Relaxed surfaces of LiSmMo2O8 (I-4)

Miller indices refer to the conventional cell with roughly a = 5.2 Å, c = 11.3 Å. A slab's termination, or an adsorbate's site, needn't be the most stable one. Unless it was free, the lattice is the bulk crystal's, which may come from another functional.

A (112) slab (4 Li, 8 Mo, 32 O and 4 Sm atoms), relaxed in r2SCAN with the first 22 atoms held:
48
Lattice="6.7032 0 0 0 7.3507 0 0 0 28.1723" pbc="T T F"
O 4.08 5.142 11.748
O 6.285 3.338 11.842
O 3.711 2.209 12.312
Sm 4.688 0 12.549
Li 1.336 1.838 12.549
Mo 4.688 3.675 12.549
Mo 1.336 5.513 12.549
O 2.335 6.957 12.815
O 6.428 5.838 13.219
O 1.978 4.069 13.359
O 5.996 1.512 13.877
O 4.677 4.013 14.295
O 2.065 1.466 14.821
O 4.269 7.013 14.916
O 1.695 5.884 15.385
Mo 2.673 0 15.623
Mo 6.024 1.838 15.623
Sm 2.673 3.675 15.623
Li 6.024 5.513 15.623
O 0.32 3.282 15.889
O 4.412 2.163 16.293
O 6.666 0.394 16.433
O 3.235 1.709 7.787
O 6.25 1.436 8.636
O 1.72 7.041 8.974
O 5.864 5.792 9.05
Mo 3.37 1.828 9.465
Mo 0.09 7.308 9.464
Sm 6.637 3.601 9.578
O 4.403 3.295 9.739
Li 3.855 5.804 9.745
O 1.783 2.332 10.134
O 4.076 0.34 10.252
O 1.271 5.142 10.822
O 6.694 0.313 11.225
O 3.957 5.218 16.968
O 2.634 0.349 17.356
O 0.072 5.123 17.93
O 2.281 3.188 17.989
Li 4.284 2.419 18.428
O 6.393 2.106 18.538
Sm 0.594 7.238 18.587
Mo 0.692 3.605 18.723
Mo 3.998 5.566 18.738
O 5.085 6.919 19.158
O 2.387 5.973 19.385
O 4.559 4.11 19.494
O 0.909 3.795 20.385

A (100) slab (4 Li, 8 Mo, 32 O and 4 Sm atoms), relaxed in r2SCAN with the first 16 atoms held:
48
Lattice="5.1978 0 0 0 11.2116 0 0 0 25.8074" pbc="T T F"
Sm 2.599 0 11.604
Li 0 2.803 11.604
Mo 2.599 5.606 11.604
Mo 0 8.409 11.604
O 1.324 4.658 12.403
O 3.947 9.39 12.395
O 4.399 0.948 12.928
O 3.397 6.553 12.88
O 0.791 7.428 12.855
O 1.808 1.822 12.952
O 3.85 3.784 13.412
O 1.275 10.264 13.405
Mo 0 0 14.203
Mo 2.599 2.803 14.203
Sm 0 5.606 14.203
Li 2.599 8.409 14.203
O 1.834 1.857 7.868
O 4.38 1.467 7.975
O 3.684 4.144 8.148
O 0.818 10.298 8.077
Mo 2.733 2.805 8.947
Mo 5.054 0.222 8.984
Li 2.182 9.454 9.051
Sm 5.172 5.416 9.235
O 1.39 3.819 9.718
O 3.674 10.431 9.656
O 1.873 6.519 10.274
O 4.488 7.381 10.331
O 0.785 0.865 10.384
O 3.405 1.937 10.381
O 1.242 9.375 10.796
O 3.933 4.632 10.897
O 3.864 10.237 14.911
O 1.357 3.769 15.012
O 1.814 6.471 15.423
O 4.392 7.542 15.427
O 0.726 0.913 15.533
O 3.308 1.775 15.476
O 1.209 9.425 16.089
O 4.122 4.825 16.152
Sm 2.625 11.021 16.572
Li 0.417 3.848 16.756
Mo 2.743 5.828 16.823
Mo 5.063 8.411 16.86
O 1.781 4.692 17.731
O 4.112 9.75 17.66
O 3.416 7.073 17.833
O 0.765 7.463 17.94

A (114) slab (5 Li, 10 Mo, 40 O and 5 Sm atoms), relaxed in r2SCAN with the first 28 atoms held:
60
Lattice="7.3507 0 0 3.6754 9.2444 0 0 0 28.7878" pbc="T T F"
O 7.013 5.731 12.143
O 7.744 1.092 12.197
O 5.142 2.557 12.18
O 9.514 7.114 12.188
O 3.282 0.575 12.592
O 4.013 5.14 12.593
Mo 3.675 3.399 12.729
Sm 7.351 3.399 12.729
Li 5.513 6.56 13.843
Mo 9.188 6.56 13.843
O 8.863 4.817 13.939
O 5.884 0.17 13.999
O 3.338 2.808 14.372
O 5.838 4.191 14.416
O 7.744 7.414 14.426
O 5.142 8.878 14.409
O 7.688 2.218 14.822
O 3.282 6.896 14.82
Sm 3.675 0.477 14.958
Mo 7.351 0.477 14.958
Li 1.838 3.638 16.072
Mo 5.513 3.638 16.072
O 5.188 1.895 16.168
O 5.884 6.492 16.228
O 2.163 1.269 16.645
O 8.817 5.956 16.637
O 10.689 9.13 16.6
O 4.069 4.491 16.655
O 5.884 3.191 7.849
Mo 5.612 2.966 9.5
O 5.906 6.052 9.517
O 5.374 1.263 9.741
O 8.883 5.781 9.787
Li 1.718 2.995 9.883
O 1.975 0.98 9.977
O 4.081 3.915 9.996
O 7.153 3.458 10.389
Sm 3.725 6.091 10.482
Mo 7.344 6.394 10.491
O 7.485 8.12 10.58
Li 4.916 0.37 11.377
Mo 1.808 0.261 11.532
O 4.912 7.807 11.481
O 2.189 3.14 11.807
Sm 3.763 6.873 17.054
O 6.882 3.938 17.167
Mo 7.369 6.762 17.22
O 7.833 8.485 17.177
Li 4.929 0.844 17.993
O 2.082 3.603 18.164
Mo 1.795 0.757 18.309
O 5.229 8.244 18.357
O 7.203 6.109 18.859
O 7.708 1.58 19.051
O 3.364 5.913 19.136
O 3.245 1.131 19.198
Sm 7.326 3.79 19.385
Mo 3.228 4.185 19.403
O 4.936 3.574 19.575
O 2.087 4.015 20.737

A (110) slab (3 Li, 6 Mo, 24 O and 3 Sm atoms), relaxed in r2SCAN with the first 16 atoms held:
36
Lattice="6.7032 0 0 -2.6729 6.1473 0 0 0 27.5589" pbc="T T F"
O 2.434 5.441 11.349
O 4.368 3.339 11.405
O 0.276 3.744 12.524
O -1.695 5.91 12.478
Li 3.352 0 12.85
Mo -1.336 3.074 12.85
O 5.395 1.328 13.175
O 2.623 2.272 13.221
O 4.725 3.883 14.294
O 2.027 4.82 14.35
Sm 0 0 14.687
Mo 2.015 3.074 14.687
O 0.419 2.367 15.024
O 2.353 0.266 15.081
O 4.964 0.67 16.2
O 2.993 2.836 16.154
O 2.791 0.453 7.779
O 5.238 0.52 9.016
Mo 3.578 0.004 9.202
O 0.803 4.302 9.423
Li -0.914 3.428 9.596
O -1.868 5.27 9.712
O 2.857 1.012 10.553
O 0.051 1.816 10.714
Mo -0.001 0.022 10.94
Sm 1.987 3.094 10.933
Li 4.96 2.989 15.923
Mo 0.707 6.124 16.477
O 0.864 4.393 16.885
O -2.015 5.031 16.878
O 2.727 0.797 17.899
Sm 1.528 2.748 18.272
Mo -2.067 4.988 18.643
O 3.157 4.025 19.08
O -0.644 4.063 19.142
O 0.493 0.515 19.207
